Relaxed structures from a DFT study of Mo(OH) adsorbed on Mo/N-terminated β-Mo2N(001)

They can include metastable forms and reference structures, such as a clean host or a free molecule. Learned potentials proposed many of the starting structures, and made any amorphous part.

A slab (HMo73N36O), relaxed in rev-vdW-DF2 with the first 72 atoms held:
111
Lattice="12.0037 0 0 -3.0009 9.0027 0 0 0 27.5" pbc="T T F"
Mo 1.511 1.5 6
Mo 7.512 1.5 6
Mo -1.49 4.501 6
Mo 4.511 4.501 6
Mo 1.51 7.502 6
Mo 7.512 7.502 6
N 0.01 0 6.094
N 6.012 0 6.094
N 3.011 3.001 6.094
N 9.013 3.001 6.094
N 0.01 6.002 6.094
N 6.012 6.002 6.094
Mo 4.511 1.5 6.189
Mo 10.513 1.5 6.189
Mo 1.511 4.501 6.189
Mo 7.512 4.501 6.189
Mo -1.49 7.502 6.189
Mo 4.511 7.502 6.189
Mo 3.011 0 7.997
Mo 9.013 0 7.997
Mo 0.01 3.001 7.997
Mo 6.012 3.001 7.997
Mo 3.011 6.002 7.997
Mo 9.013 6.002 7.997
N 1.511 1.5 8.091
N 7.512 1.5 8.091
N -1.49 4.501 8.091
N 4.511 4.501 8.091
N 1.51 7.502 8.091
N 7.512 7.502 8.091
Mo 0.01 0 8.185
Mo 6.012 0 8.185
Mo 3.011 3.001 8.185
Mo 9.013 3.001 8.185
Mo 0.01 6.002 8.185
Mo 6.012 6.002 8.185
Mo 4.511 1.5 9.993
Mo 10.513 1.5 9.993
Mo 1.511 4.501 9.993
Mo 7.512 4.501 9.993
Mo -1.49 7.502 9.993
Mo 4.511 7.502 9.993
N 3.011 0 10.088
N 9.013 0 10.088
N 0.01 3.001 10.088
N 6.012 3.001 10.088
N 3.011 6.002 10.088
N 9.013 6.002 10.088
Mo 1.511 1.5 10.182
Mo 7.512 1.5 10.182
Mo -1.49 4.501 10.182
Mo 4.511 4.501 10.182
Mo 1.51 7.502 10.182
Mo 7.512 7.502 10.182
Mo 0.01 0 11.99
Mo 6.012 0 11.99
Mo 3.011 3.001 11.99
Mo 9.013 3.001 11.99
Mo 0.01 6.002 11.99
Mo 6.012 6.002 11.99
N 4.511 1.5 12.084
N 10.513 1.5 12.084
N 1.511 4.501 12.084
N 7.512 4.501 12.084
N -1.49 7.502 12.084
N 4.511 7.502 12.084
Mo 3.011 0 12.178
Mo 9.013 0 12.178
Mo 0.01 3.001 12.178
Mo 6.012 3.001 12.178
Mo 3.011 6.002 12.178
Mo 9.013 6.002 12.178
N 0.026 5.984 14.049
N 5.996 6.019 14.049
N 6.011 0.002 14.053
Mo 1.511 1.486 14.137
Mo 7.514 1.517 14.14
N 3.012 2.999 14.053
N 9.01 3.002 14.06
Mo 10.504 4.488 14.145
Mo 7.52 7.514 14.145
N -2.986 9 14.061
Mo 1.554 4.536 14.246
Mo 4.494 4.514 14.161
Mo 7.503 4.521 14.243
Mo -1.482 7.482 14.243
Mo 1.528 7.49 14.161
Mo 4.468 7.469 14.247
Mo 4.513 1.501 14.257
Mo 10.513 1.5 14.267
Mo 3.042 3.003 16.05
Mo 5.994 3.005 15.98
Mo 0.001 6.041 16.042
Mo 3.009 6.002 15.991
Mo 6.023 5.963 16.042
Mo 9.011 6.003 15.98
Mo 0.025 9 15.978
Mo 2.979 9 16.05
Mo 9.028 0.026 16.065
Mo 11.976 0.026 16.102
Mo -0.004 2.973 16.066
Mo 9.059 2.964 16.116
N 1.586 1.486 16.264
N 7.431 1.518 16.265
N 4.499 4.518 16.344
N -1.484 4.571 16.277
N 7.502 7.44 16.28
N 1.521 7.489 16.345
Mo 10.502 1.515 17.63
O 10.537 1.476 19.535
H 10.047 2.053 20.144

A slab (HMo73N36O), relaxed in rev-vdW-DF2 with the first 72 atoms held:
111
Lattice="12.0037 0 0 -3.0009 9.0027 0 0 0 27.5" pbc="T T F"
Mo 1.511 1.5 6
Mo 7.512 1.5 6
Mo -1.49 4.501 6
Mo 4.511 4.501 6
Mo 1.51 7.502 6
Mo 7.512 7.502 6
N 0.01 0 6.094
N 6.012 0 6.094
N 3.011 3.001 6.094
N 9.013 3.001 6.094
N 0.01 6.002 6.094
N 6.012 6.002 6.094
Mo 4.511 1.5 6.189
Mo 10.513 1.5 6.189
Mo 1.511 4.501 6.189
Mo 7.512 4.501 6.189
Mo -1.49 7.502 6.189
Mo 4.511 7.502 6.189
Mo 3.011 0 7.997
Mo 9.013 0 7.997
Mo 0.01 3.001 7.997
Mo 6.012 3.001 7.997
Mo 3.011 6.002 7.997
Mo 9.013 6.002 7.997
N 1.511 1.5 8.091
N 7.512 1.5 8.091
N -1.49 4.501 8.091
N 4.511 4.501 8.091
N 1.51 7.502 8.091
N 7.512 7.502 8.091
Mo 0.01 0 8.185
Mo 6.012 0 8.185
Mo 3.011 3.001 8.185
Mo 9.013 3.001 8.185
Mo 0.01 6.002 8.185
Mo 6.012 6.002 8.185
Mo 4.511 1.5 9.993
Mo 10.513 1.5 9.993
Mo 1.511 4.501 9.993
Mo 7.512 4.501 9.993
Mo -1.49 7.502 9.993
Mo 4.511 7.502 9.993
N 3.011 0 10.088
N 9.013 0 10.088
N 0.01 3.001 10.088
N 6.012 3.001 10.088
N 3.011 6.002 10.088
N 9.013 6.002 10.088
Mo 1.511 1.5 10.182
Mo 7.512 1.5 10.182
Mo -1.49 4.501 10.182
Mo 4.511 4.501 10.182
Mo 1.51 7.502 10.182
Mo 7.512 7.502 10.182
Mo 0.01 0 11.99
Mo 6.012 0 11.99
Mo 3.011 3.001 11.99
Mo 9.013 3.001 11.99
Mo 0.01 6.002 11.99
Mo 6.012 6.002 11.99
N 4.511 1.5 12.084
N 10.513 1.5 12.084
N 1.511 4.501 12.084
N 7.512 4.501 12.084
N -1.49 7.502 12.084
N 4.511 7.502 12.084
Mo 3.011 0 12.178
Mo 9.013 0 12.178
Mo 0.01 3.001 12.178
Mo 6.012 3.001 12.178
Mo 3.011 6.002 12.178
Mo 9.013 6.002 12.178
N 2.999 3.01 14.033
N 9.001 9.001 14.043
N 6.012 0.009 14.079
Mo 1.463 1.571 14.065
N 9.017 2.997 14.057
N -0.001 6.015 14.055
N 6.027 5.965 14.063
Mo 7.483 1.528 14.158
Mo 10.547 1.528 14.242
Mo -1.503 4.522 14.159
Mo 4.49 4.47 14.178
Mo -1.579 7.418 14.211
Mo 4.514 7.421 14.224
Mo 1.53 7.525 14.17
Mo 7.514 7.488 14.157
Mo 4.516 1.52 14.298
Mo 1.495 4.514 14.256
Mo 7.529 4.494 14.267
Mo 0 3.017 15.975
Mo 0.058 6.018 16.049
Mo 3 6.043 16.009
Mo 9.009 6.004 15.994
Mo -0.148 8.964 15.988
Mo 6.039 8.994 15.969
Mo 8.971 8.977 16.037
Mo 3.131 2.967 16.129
Mo 6.032 2.961 16.064
Mo 9.077 3.01 16.052
Mo 6.033 6.007 16.061
Mo 3.301 8.978 16.104
N 1.415 1.543 16.197
N 7.641 1.558 16.338
N 4.529 4.547 16.314
N -1.472 4.562 16.336
N 7.508 7.49 16.343
N 1.541 7.578 16.305
Mo 4.344 0.988 17.434
O 3.411 2.614 18.262
H 3.918 3.328 18.692

A slab (HMo73N36O), relaxed in rev-vdW-DF2 with the first 72 atoms held:
111
Lattice="12.0037 0 0 -3.0009 9.0027 0 0 0 27.5" pbc="T T F"
Mo 1.511 1.5 6
Mo 7.512 1.5 6
Mo -1.49 4.501 6
Mo 4.511 4.501 6
Mo 1.51 7.502 6
Mo 7.512 7.502 6
N 0.01 0 6.094
N 6.012 0 6.094
N 3.011 3.001 6.094
N 9.013 3.001 6.094
N 0.01 6.002 6.094
N 6.012 6.002 6.094
Mo 4.511 1.5 6.189
Mo 10.513 1.5 6.189
Mo 1.511 4.501 6.189
Mo 7.512 4.501 6.189
Mo -1.49 7.502 6.189
Mo 4.511 7.502 6.189
Mo 3.011 0 7.997
Mo 9.013 0 7.997
Mo 0.01 3.001 7.997
Mo 6.012 3.001 7.997
Mo 3.011 6.002 7.997
Mo 9.013 6.002 7.997
N 1.511 1.5 8.091
N 7.512 1.5 8.091
N -1.49 4.501 8.091
N 4.511 4.501 8.091
N 1.51 7.502 8.091
N 7.512 7.502 8.091
Mo 0.01 0 8.185
Mo 6.012 0 8.185
Mo 3.011 3.001 8.185
Mo 9.013 3.001 8.185
Mo 0.01 6.002 8.185
Mo 6.012 6.002 8.185
Mo 4.511 1.5 9.993
Mo 10.513 1.5 9.993
Mo 1.511 4.501 9.993
Mo 7.512 4.501 9.993
Mo -1.49 7.502 9.993
Mo 4.511 7.502 9.993
N 3.011 0 10.088
N 9.013 0 10.088
N 0.01 3.001 10.088
N 6.012 3.001 10.088
N 3.011 6.002 10.088
N 9.013 6.002 10.088
Mo 1.511 1.5 10.182
Mo 7.512 1.5 10.182
Mo -1.49 4.501 10.182
Mo 4.511 4.501 10.182
Mo 1.51 7.502 10.182
Mo 7.512 7.502 10.182
Mo 0.01 0 11.99
Mo 6.012 0 11.99
Mo 3.011 3.001 11.99
Mo 9.013 3.001 11.99
Mo 0.01 6.002 11.99
Mo 6.012 6.002 11.99
N 4.511 1.5 12.084
N 10.513 1.5 12.084
N 1.511 4.501 12.084
N 7.512 4.501 12.084
N -1.49 7.502 12.084
N 4.511 7.502 12.084
Mo 3.011 0 12.178
Mo 9.013 0 12.178
Mo 0.01 3.001 12.178
Mo 6.012 3.001 12.178
Mo 3.011 6.002 12.178
Mo 9.013 6.002 12.178
Mo 1.51 7.502 13.874
N 0.009 0.005 14.061
Mo 1.481 1.535 14.13
N 3.01 3.001 14.054
N 9.012 3.001 14.067
Mo 4.543 4.465 14.126
N 0.009 6.005 14.079
N 6.013 5.998 14.06
N 3.011 9.001 14.079
Mo 7.504 1.494 14.173
Mo -1.482 4.508 14.173
Mo 7.512 7.503 14.171
Mo 4.549 1.528 14.268
Mo 10.526 1.509 14.274
Mo 1.471 4.472 14.267
Mo 7.499 4.493 14.274
Mo -1.512 7.468 14.262
Mo 4.535 7.539 14.261
N 1.504 7.51 15.839
Mo 9.016 -0.001 15.995
Mo 0.009 3.005 16.005
Mo 3.01 3.001 16.046
Mo 6.01 2.998 16.005
Mo 9.01 6.004 15.995
Mo 6.056 0.034 16.12
Mo 9.012 3.002 16.06
Mo -0.029 5.963 16.12
Mo 2.988 6.029 16.078
Mo 5.969 6.021 16.053
Mo -2.948 8.985 16.054
Mo 0.031 8.977 16.074
N 1.497 1.521 16.321
N 4.52 4.484 16.317
N 7.512 7.503 16.331
N 7.54 1.515 16.383
N 10.484 4.488 16.382
Mo 1.532 7.478 17.856
O 1.566 7.434 19.742
H 2.005 6.981 20.476

A slab (HMo73N36O), relaxed in rev-vdW-DF2 with the first 72 atoms held:
111
Lattice="12.0037 0 0 -3.0009 9.0027 0 0 0 27.5" pbc="T T F"
Mo 1.511 1.5 6
Mo 7.512 1.5 6
Mo -1.49 4.501 6
Mo 4.511 4.501 6
Mo 1.51 7.502 6
Mo 7.512 7.502 6
N 0.01 0 6.094
N 6.012 0 6.094
N 3.011 3.001 6.094
N 9.013 3.001 6.094
N 0.01 6.002 6.094
N 6.012 6.002 6.094
Mo 4.511 1.5 6.189
Mo 10.513 1.5 6.189
Mo 1.511 4.501 6.189
Mo 7.512 4.501 6.189
Mo -1.49 7.502 6.189
Mo 4.511 7.502 6.189
Mo 3.011 0 7.997
Mo 9.013 0 7.997
Mo 0.01 3.001 7.997
Mo 6.012 3.001 7.997
Mo 3.011 6.002 7.997
Mo 9.013 6.002 7.997
N 1.511 1.5 8.091
N 7.512 1.5 8.091
N -1.49 4.501 8.091
N 4.511 4.501 8.091
N 1.51 7.502 8.091
N 7.512 7.502 8.091
Mo 0.01 0 8.185
Mo 6.012 0 8.185
Mo 3.011 3.001 8.185
Mo 9.013 3.001 8.185
Mo 0.01 6.002 8.185
Mo 6.012 6.002 8.185
Mo 4.511 1.5 9.993
Mo 10.513 1.5 9.993
Mo 1.511 4.501 9.993
Mo 7.512 4.501 9.993
Mo -1.49 7.502 9.993
Mo 4.511 7.502 9.993
N 3.011 0 10.088
N 9.013 0 10.088
N 0.01 3.001 10.088
N 6.012 3.001 10.088
N 3.011 6.002 10.088
N 9.013 6.002 10.088
Mo 1.511 1.5 10.182
Mo 7.512 1.5 10.182
Mo -1.49 4.501 10.182
Mo 4.511 4.501 10.182
Mo 1.51 7.502 10.182
Mo 7.512 7.502 10.182
Mo 0.01 0 11.99
Mo 6.012 0 11.99
Mo 3.011 3.001 11.99
Mo 9.013 3.001 11.99
Mo 0.01 6.002 11.99
Mo 6.012 6.002 11.99
N 4.511 1.5 12.084
N 10.513 1.5 12.084
N 1.511 4.501 12.084
N 7.512 4.501 12.084
N -1.49 7.502 12.084
N 4.511 7.502 12.084
Mo 3.011 0 12.178
Mo 9.013 0 12.178
Mo 0.01 3.001 12.178
Mo 6.012 3.001 12.178
Mo 3.011 6.002 12.178
Mo 9.013 6.002 12.178
N 0.014 6 14.05
N 5.997 6.006 14.047
N 5.993 0.025 14.051
N 3.008 3.002 14.054
N 9.018 2.998 14.059
Mo -1.467 4.468 14.108
Mo 4.512 4.516 14.148
Mo 7.496 7.493 14.145
N -2.981 8.985 14.051
Mo 1.52 1.493 14.16
Mo 7.516 1.52 14.16
Mo 10.523 1.49 14.247
Mo 7.498 4.505 14.247
Mo -1.445 7.54 14.244
Mo 1.494 7.514 14.156
Mo 4.502 7.533 14.24
Mo 4.467 1.468 14.253
Mo 1.506 4.494 14.257
Mo 0.01 0.03 16.043
Mo 9.008 0.004 15.987
Mo 0.004 2.994 15.99
Mo 2.98 2.993 16.049
Mo 0.051 6.015 16.049
Mo 3.002 6 15.984
Mo 0.006 9 15.989
Mo 3.026 8.962 16.04
Mo 6 2.985 16.075
Mo 8.954 3.074 16.09
Mo 6.072 5.979 16.117
Mo 9.038 5.972 16.071
N -1.415 4.5 16.248
N 1.518 1.487 16.345
N 7.52 1.46 16.298
N 4.431 4.522 16.277
N 1.509 7.523 16.343
N 7.517 7.586 16.284
Mo 7.462 4.661 17.625
O 6.27 3.102 18.224
H 6.611 2.248 18.556
